Relaxed surfaces of IV3Te3 (P3m1)

Miller indices refer to the conventional cell with roughly a = 4.0 Å, c = 12.9 Å. A slab's termination, or an adsorbate's site, needn't be the most stable one. Unless it was free, the lattice is the bulk crystal's, which may come from another functional.

A (0001) slab (2 I, 6 Te and 6 V atoms), relaxed in r2SCAN+D4 with the first 6 atoms held:
14
Lattice="4.0873 0 0 0 6.9054 0 0 0 24.0264" pbc="T T F"
Te 2.044 1.081 10.494
Te 0 4.534 10.494
V 2.044 3.417 12.088
V 0 6.87 12.088
Te 0 2.288 13.633
Te 2.044 5.741 13.633
I 0 2.287 7.27
I 2.044 5.74 7.27
V 2.044 3.422 8.918
V 0 6.875 8.918
V 0 0.004 15.337
V 2.044 3.457 15.337
Te 2.044 1.116 16.755
Te 0 4.569 16.755

A (11-20) slab (6 I, 18 Te and 18 V atoms), relaxed in r2SCAN+D4:
42
Lattice="6.9054 0 0 -0.0555 12.9439 0 0 0 24.7781" pbc="T T F"
Te 4.607 5.048 6.986
I 2.115 1.936 7.098
Te 2.123 8.234 7.172
Te 4.828 10.866 7.213
V 6.754 6.656 7.547
V 6.729 3.366 7.562
V 0.124 9.815 8.059
V 3.471 3.468 9.107
V 3.387 6.553 9.124
Te 1.08 4.999 9.344
V 3.429 9.809 9.299
I 5.657 1.703 9.409
Te 5.693 8.093 9.531
Te 1.267 11.494 9.613
I 2.294 1.874 11.297
Te 4.531 4.985 11.264
Te 2.309 8.088 11.316
Te 4.612 11.231 11.321
V 6.864 3.44 11.425
V 0.073 9.8 11.428
V -0.013 6.53 11.474
V 3.439 6.529 13.302
V 3.412 3.44 13.351
V 3.525 9.799 13.351
I 5.746 1.874 13.479
Te 1.077 4.985 13.512
Te 5.761 8.087 13.462
Te 1.159 11.23 13.458
Te 2.24 8.092 15.246
Te 4.72 11.493 15.165
I 2.204 1.703 15.367
Te 4.533 4.998 15.433
V -0.025 9.807 15.478
V 0.017 3.467 15.67
V 6.84 6.552 15.652
V 3.576 9.814 16.718
V 3.276 3.364 17.215
V 3.301 6.655 17.23
Te 5.575 8.233 17.605
Te 1.375 10.864 17.564
I 5.567 1.934 17.679
Te 1.154 5.046 17.79

A (10-14) slab (6 I, 18 Te and 18 V atoms, net moment 0.3 μB), relaxed in r2SCAN+D4 with the first 28 atoms held:
42
Lattice="4.0873 0 0 0 18.8878 0 0 0 31.7224" pbc="T T F"
Te 2.044 14.674 11.81
Te 2.044 5.336 12.012
V 0 16.569 12.201
V 0 7.121 12.285
V 2.044 11.881 12.25
I 2.044 18.513 12.612
Te 2.044 9.13 12.717
Te 0 12.16 14.176
Te 0 2.822 14.378
V 0 9.367 14.617
V 2.044 14.055 14.567
V 2.044 4.607 14.651
I 0 15.998 14.978
Te 0 6.615 15.083
Te 2.044 9.646 16.542
Te 2.044 0.307 16.745
V 0 11.54 16.933
V 0 2.092 17.018
V 2.044 6.852 16.983
I 2.044 13.484 17.344
Te 2.044 4.101 17.449
Te 0 7.131 18.908
Te 0 16.681 19.111
V 0 4.338 19.349
V 2.044 9.026 19.299
V 2.044 18.466 19.384
I 0 10.969 19.71
Te 0 1.587 19.815
Te 2.044 10.365 7.274
V 0 12.12 7.817
Te 2.044 14.16 8.018
Te 0 7.749 9.618
V 2.044 9.506 9.872
V 0 14.136 9.915
Te 0 11.483 10.419
Te 2.044 4.643 21.225
V 2.044 1.915 21.743
V 0 6.492 21.679
I 2.044 8.437 22.117
Te 0 1.825 23.669
V 2.044 3.77 23.824
I 0 5.683 24.474

A (01-13) slab (8 I, 24 Te and 24 V atoms), relaxed in r2SCAN+D4 with the first 32 atoms held:
56
Lattice="8.0243 0 0 1.7309 16.6821 0 0 0 30.5473" pbc="T T F"
V 3.862 12.065 11.831
V 7.875 12.065 11.831
Te 3.779 14.635 12.738
Te 7.791 14.635 12.738
V 1.904 4.859 13.134
V 5.916 4.859 13.134
Te 1.817 11.488 13.801
Te 5.829 11.488 13.801
Te 1.82 7.555 13.94
Te 5.832 7.555 13.94
V 3.83 9.542 13.858
V 7.842 9.542 13.858
V 1.781 14.284 14.56
V 5.793 14.284 14.56
I 3.899 4.339 15.08
I 7.911 4.339 15.08
Te 3.979 0.172 15.467
Te 7.991 0.172 15.467
V 3.834 7.078 15.864
V 7.846 7.078 15.864
Te 3.748 13.706 16.53
Te 7.76 13.706 16.53
V 1.748 11.76 16.587
V 5.76 11.76 16.587
Te 3.75 9.773 16.669
Te 7.762 9.773 16.669
V 3.711 16.503 17.289
V 7.723 16.503 17.289
I 1.817 6.558 17.809
I 5.83 6.558 17.809
V 1.752 9.297 18.593
V 5.764 9.297 18.593
Te 3.825 9.988 7.696
Te 7.837 9.988 7.696
V 1.827 10.266 9.407
V 5.839 10.266 9.407
Te 1.817 12.746 10.003
Te 5.829 12.746 10.003
Te 3.902 5.095 11.137
Te 7.914 5.095 11.137
Te 3.846 9.206 11.084
Te 7.859 9.206 11.084
V 1.886 7.06 11.252
V 5.898 7.06 11.252
V 3.671 14.147 19.221
V 7.683 14.147 19.221
Te 1.677 16.099 19.322
Te 5.689 16.099 19.322
Te 1.666 12.102 19.408
Te 5.678 12.102 19.408
I 3.752 8.836 20.564
I 7.764 8.836 20.564
V 3.672 11.535 21.321
V 7.684 11.535 21.321
I 1.665 11.557 23.228
I 5.677 11.557 23.228
